Relaxed structures: Pm-3m SrTiO3(100) on Fd-3m Ge(110)

3 cells of SrTiO3(100) on 2 of Ge(110), with [010] along [1-10]; the film is strained by +2.5% and −3.3% in the plane and +0.5% along its normal. The learned potential PET-MAD placed the film on the substrate, for up to three pairs of terminations. DFT then relaxed up to 6 Å on each side of the interface, with the rest of the substrate held and the rest of the film rigid, and the same atoms of each slab alone.

The interface (44 Ge, 4 H, 45 O, 15 Sr and 15 Ti atoms), relaxed in r2SCAN+rVV10:
123
Lattice="4.0008 0 0 0 11.316 0 0 0 56" pbc="T T F"
H 0.011 1.942 7.231
H 2.002 5.136 7.227
H 0.011 7.6 7.231
H 2.002 10.794 7.227
Ge 0.004 2.852 8.473
Ge 2.004 4.229 8.473
Ge 0.004 8.509 8.473
Ge 2.004 9.887 8.473
Ge 2.004 0.001 10.444
Ge 0.004 1.418 10.444
Ge 2.004 5.659 10.444
Ge 0.004 7.076 10.444
Ge 0.002 2.829 12.447
Ge 2.003 4.246 12.446
Ge 0.002 8.487 12.447
Ge 2.003 9.904 12.446
Ge 2 0 14.447
Ge 0 1.414 14.447
Ge 2 5.658 14.447
Ge 0 7.073 14.447
Ge 0 2.829 16.448
Ge 2 4.244 16.448
Ge 0 8.487 16.448
Ge 2 9.902 16.448
Ge 2 0 18.448
Ge 0 1.414 18.448
Ge 2 5.658 18.448
Ge 0 7.073 18.448
Ge 0 2.829 20.448
Ge 2 4.244 20.448
Ge 0 8.487 20.448
Ge 2 9.902 20.448
Ge 2 0 22.449
Ge 0 1.414 22.449
Ge 2 5.658 22.449
Ge 0 7.073 22.449
Ge 3.995 2.849 24.429
Ge 3.989 8.496 24.448
Ge 1.994 4.262 24.495
Ge 1.989 9.912 24.455
Ge 1.98 0.089 26.378
Ge 3.978 1.505 26.449
Ge 3.99 7.001 26.452
Ge 1.988 5.604 26.594
Ge 3.968 8.855 27.962
Ge 1.978 3.997 28.535
Ge 1.966 10.122 28.509
Ge 3.978 2.498 28.678
O 2.088 4.688 30.33
O 2.13 8.358 31.138
Ti 2.34 2.797 31.226
Ti 2.284 6.52 31.2
Ti 2.33 10.347 31.18
O 2.156 0.964 31.284
O 0.087 6.444 31.257
O 0.096 10.329 31.257
O 0.1 2.954 31.465
Sr 0.258 0.906 33.039
Sr 0.247 8.428 32.988
O 2.12 3.008 33.11
O 2.132 6.357 33.053
O 2.106 10.277 33.11
Sr 0.196 4.686 33.222
O 2.074 0.913 34.984
O 2.06 8.421 35.014
Ti 2.249 10.325 35.035
O 0.1 2.785 35.083
Ti 2.239 2.79 35.074
O 2.066 4.683 35.149
O 0.098 6.568 35.063
Ti 2.239 6.56 35.096
O 0.096 10.327 35.076
Sr 0.165 0.901 37.015
O 2.165 2.787 37.015
Sr 0.165 4.673 37.015
O 2.165 6.559 37.015
Sr 0.165 8.445 37.015
O 2.165 10.331 37.015
O 2.165 0.901 38.976
O 0.165 2.787 38.976
Ti 2.165 2.787 38.976
O 2.165 4.673 38.976
O 0.165 6.559 38.976
Ti 2.165 6.559 38.976
O 2.165 8.445 38.976
O 0.165 10.331 38.976
Ti 2.165 10.331 38.976
Sr 0.165 0.901 40.937
O 2.165 2.787 40.937
Sr 0.165 4.673 40.937
O 2.165 6.559 40.937
Sr 0.165 8.445 40.937
O 2.165 10.331 40.937
O 2.165 0.901 42.897
O 0.165 2.787 42.897
Ti 2.165 2.787 42.897
O 2.165 4.673 42.897
O 0.165 6.559 42.897
Ti 2.165 6.559 42.897
O 2.165 8.445 42.897
O 0.165 10.331 42.897
Ti 2.165 10.331 42.897
Sr 0.171 0.9 44.799
O 2.162 2.787 44.838
Sr 0.171 4.672 44.799
O 2.162 6.559 44.838
Sr 0.171 8.444 44.799
O 2.162 10.331 44.838
O 2.148 0.9 46.797
O 0.154 2.786 46.818
O 2.148 4.672 46.797
O 0.154 6.558 46.818
O 2.148 8.444 46.797
O 0.154 10.33 46.818
Ti 2.183 2.788 46.854
Ti 2.183 6.56 46.854
Ti 2.183 10.332 46.854
Sr 0.179 0.903 48.559
Sr 0.179 4.675 48.559
Sr 0.179 8.447 48.559
O 2.157 2.785 48.76
O 2.157 6.557 48.76
O 2.157 10.329 48.76

The strained slab of Pm-3m SrTiO3(100) alone (45 O, 15 Sr and 15 Ti atoms), relaxed in r2SCAN+rVV10:
75
Lattice="4.0008 0 0 0 11.316 0 0 0 32" pbc="T T F"
O 2.264 0.904 7.138
O 2.264 4.676 7.138
O 2.264 8.448 7.138
Ti 2.056 2.79 7.345
Ti 2.056 6.562 7.345
Ti 2.056 10.334 7.345
O 0.26 2.791 7.362
O 0.26 6.562 7.362
O 0.26 10.335 7.362
Sr 0.09 0.904 9.108
Sr 0.09 4.676 9.108
Sr 0.09 8.448 9.108
O 2.207 2.79 9.199
O 2.207 6.562 9.199
O 2.207 10.334 9.199
O 2.273 0.904 11.159
O 0.234 2.79 11.169
Ti 2.078 2.791 11.175
O 2.273 4.676 11.159
O 0.234 6.562 11.169
Ti 2.078 6.563 11.175
O 2.273 8.448 11.159
O 0.234 10.334 11.169
Ti 2.078 10.335 11.175
Sr 0.158 0.904 13.116
O 2.158 2.79 13.116
Sr 0.158 4.676 13.116
O 2.158 6.562 13.116
Sr 0.158 8.448 13.116
O 2.158 10.334 13.116
O 2.158 0.904 15.077
O 0.158 2.79 15.077
Ti 2.158 2.79 15.077
O 2.158 4.676 15.077
O 0.158 6.562 15.077
Ti 2.158 6.562 15.077
O 2.158 8.448 15.077
O 0.158 10.334 15.077
Ti 2.158 10.334 15.077
Sr 0.158 0.904 17.037
O 2.158 2.79 17.037
Sr 0.158 4.676 17.037
O 2.158 6.562 17.037
Sr 0.158 8.448 17.037
O 2.158 10.334 17.037
O 2.158 0.904 18.998
O 0.158 2.79 18.998
Ti 2.158 2.79 18.998
O 2.158 4.676 18.998
O 0.158 6.562 18.998
Ti 2.158 6.562 18.998
O 2.158 8.448 18.998
O 0.158 10.334 18.998
Ti 2.158 10.334 18.998
Sr 0.164 0.904 20.9
O 2.155 2.79 20.939
Sr 0.164 4.676 20.9
O 2.155 6.562 20.939
Sr 0.164 8.448 20.9
O 2.155 10.334 20.939
O 2.141 0.904 22.898
O 0.147 2.79 22.919
O 2.141 4.676 22.898
O 0.147 6.562 22.919
O 2.141 8.448 22.898
O 0.147 10.334 22.919
Ti 2.176 2.791 22.955
Ti 2.176 6.563 22.955
Ti 2.176 10.335 22.955
Sr 0.172 0.907 24.66
Sr 0.172 4.678 24.66
Sr 0.172 8.45 24.66
O 2.15 2.789 24.861
O 2.15 6.561 24.861
O 2.15 10.333 24.861

The interface (44 Ge, 4 H, 45 O, 15 Sr and 15 Ti atoms), relaxed in r2SCAN+rVV10:
123
Lattice="4.0008 0 0 0 11.316 0 0 0 56" pbc="T T F"
H 0.011 1.942 6.929
H 2.002 5.136 6.925
H 0.011 7.6 6.929
H 2.002 10.794 6.925
Ge 0.004 2.852 8.171
Ge 2.004 4.229 8.171
Ge 0.004 8.509 8.171
Ge 2.004 9.887 8.171
Ge 2.004 0.001 10.142
Ge 0.004 1.418 10.142
Ge 2.004 5.659 10.142
Ge 0.004 7.076 10.142
Ge 0.002 2.829 12.145
Ge 2.003 4.246 12.144
Ge 0.002 8.487 12.145
Ge 2.003 9.904 12.144
Ge 2 0 14.145
Ge 0 1.414 14.145
Ge 2 5.658 14.145
Ge 0 7.073 14.145
Ge 0 2.829 16.145
Ge 2 4.244 16.145
Ge 0 8.487 16.145
Ge 2 9.902 16.145
Ge 2 0 18.146
Ge 0 1.414 18.146
Ge 2 5.658 18.146
Ge 0 7.073 18.146
Ge 0 2.829 20.146
Ge 2 4.244 20.146
Ge 0 8.487 20.146
Ge 2 9.902 20.146
Ge 2 0 22.147
Ge 0 1.414 22.147
Ge 2 5.658 22.147
Ge 0 7.073 22.147
Ge 0 2.83 24.14
Ge 2.001 4.241 24.148
Ge 0 8.502 24.162
Ge 2.001 9.934 24.176
Ge 2.003 0.031 26.192
Ge 0.003 1.466 26.198
Ge 1.998 5.595 26.186
Ge 3.999 7.024 26.166
Ge 0.012 3.3 27.814
Ge 0.003 8.846 27.758
Ge 2.004 10.116 28.359
Ge 2.012 4.596 28.505
O 0.031 8.578 31.299
O 0.028 1.131 31.352
O 0.031 4.824 31.35
Sr 1.954 2.951 31.529
Sr 1.949 6.717 31.468
Sr 1.962 10.536 31.535
Ti 3.943 4.85 33.245
Ti 3.942 8.612 33.219
O 2.042 1.081 33.304
Ti 3.947 1.086 33.255
O 0.072 2.966 33.347
O 2.044 4.852 33.289
O 0.077 6.734 33.303
O 2.045 8.617 33.263
O 0.063 10.505 33.267
O 0.014 8.628 35.248
O 0.015 1.059 35.263
Sr 1.982 2.969 35.291
O 0.015 4.859 35.268
Sr 1.98 6.736 35.278
Sr 1.981 10.501 35.285
Ti 0.001 1.077 37.198
O 2.001 1.077 37.198
O 0.001 2.963 37.198
Ti 0.001 4.849 37.198
O 2.001 4.849 37.198
O 0.001 6.735 37.198
Ti 0.001 8.621 37.198
O 2.001 8.621 37.198
O 0.001 10.507 37.198
O 0.001 1.077 39.159
Sr 2.001 2.963 39.159
O 0.001 4.849 39.159
Sr 2.001 6.735 39.159
O 0.001 8.621 39.159
Sr 2.001 10.507 39.159
Ti 0.001 1.077 41.12
O 2.001 1.077 41.12
O 0.001 2.963 41.12
Ti 0.001 4.849 41.12
O 2.001 4.849 41.12
O 0.001 6.735 41.12
Ti 0.001 8.621 41.12
O 2.001 8.621 41.12
O 0.001 10.507 41.12
O 0.001 1.077 43.08
Sr 2.001 2.963 43.08
O 0.001 4.849 43.08
Sr 2.001 6.735 43.08
O 0.001 8.621 43.08
Sr 2.001 10.507 43.08
O 2.081 1.076 45.028
Ti 3.919 1.078 45.017
O 0.12 2.962 45.036
O 2.081 4.848 45.028
Ti 3.919 4.85 45.017
O 0.12 6.734 45.036
O 2.081 8.62 45.028
Ti 3.919 8.622 45.017
O 0.12 10.506 45.036
O 0.049 1.076 46.99
O 0.049 4.848 46.99
O 0.049 8.62 46.99
Sr 1.932 2.964 47.077
Sr 1.932 6.736 47.077
Sr 1.932 10.508 47.077
O 2.102 1.077 48.836
Ti 3.897 1.079 48.843
O 2.102 4.849 48.836
Ti 3.897 4.851 48.843
O 2.102 8.621 48.836
Ti 3.897 8.623 48.843
O 0.104 2.962 49.061
O 0.104 6.734 49.061
O 0.104 10.506 49.061

The strained slab of Pm-3m SrTiO3(100) alone (45 O, 15 Sr and 15 Ti atoms), relaxed in r2SCAN+rVV10:
75
Lattice="4.0008 0 0 0 11.316 0 0 0 32" pbc="T T F"
O 0.043 1.082 7.13
O 0.043 4.855 7.13
O 0.043 8.627 7.13
Sr 1.961 2.969 7.329
Sr 1.959 6.74 7.328
Sr 1.961 10.513 7.328
Ti 3.954 1.083 9.044
Ti 3.953 4.855 9.044
Ti 3.953 8.627 9.043
O 2.052 1.083 9.08
O 0.079 2.969 9.098
O 2.053 4.855 9.08
O 0.08 6.741 9.098
O 2.053 8.627 9.08
O 0.079 10.513 9.099
O 0.024 1.083 11.053
Sr 1.989 2.969 11.098
O 0.024 4.855 11.053
Sr 1.989 6.741 11.098
O 0.024 8.627 11.053
Sr 1.989 10.512 11.098
Ti 0.011 1.083 13.001
O 2.011 1.083 13.001
O 0.011 2.969 13.001
Ti 0.011 4.855 13.001
O 2.011 4.855 13.001
O 0.011 6.741 13.001
Ti 0.011 8.627 13.001
O 2.011 8.627 13.001
O 0.011 10.513 13.001
O 0.011 1.083 14.961
Sr 2.011 2.969 14.961
O 0.011 4.855 14.961
Sr 2.011 6.741 14.961
O 0.011 8.627 14.961
Sr 2.011 10.513 14.961
Ti 0.011 1.083 16.922
O 2.011 1.083 16.922
O 0.011 2.969 16.922
Ti 0.011 4.855 16.922
O 2.011 4.855 16.922
O 0.011 6.741 16.922
Ti 0.011 8.627 16.922
O 2.011 8.627 16.922
O 0.011 10.513 16.922
O 0.011 1.083 18.883
Sr 2.011 2.969 18.883
O 0.011 4.855 18.883
Sr 2.011 6.741 18.883
O 0.011 8.627 18.883
Sr 2.011 10.513 18.883
O 2.09 1.082 20.83
Ti 3.929 1.084 20.819
O 0.13 2.968 20.838
O 2.09 4.854 20.83
Ti 3.929 4.856 20.819
O 0.13 6.74 20.838
O 2.09 8.626 20.83
Ti 3.929 8.628 20.819
O 0.13 10.512 20.838
O 0.059 1.083 22.793
O 0.059 4.854 22.793
O 0.059 8.627 22.793
Sr 1.941 2.97 22.88
Sr 1.941 6.742 22.88
Sr 1.941 10.514 22.88
O 2.111 1.084 24.638
Ti 3.907 1.085 24.646
O 2.111 4.856 24.638
Ti 3.907 4.857 24.646
O 2.111 8.628 24.638
Ti 3.907 8.629 24.646
O 0.114 2.968 24.864
O 0.114 6.74 24.864
O 0.114 10.512 24.864
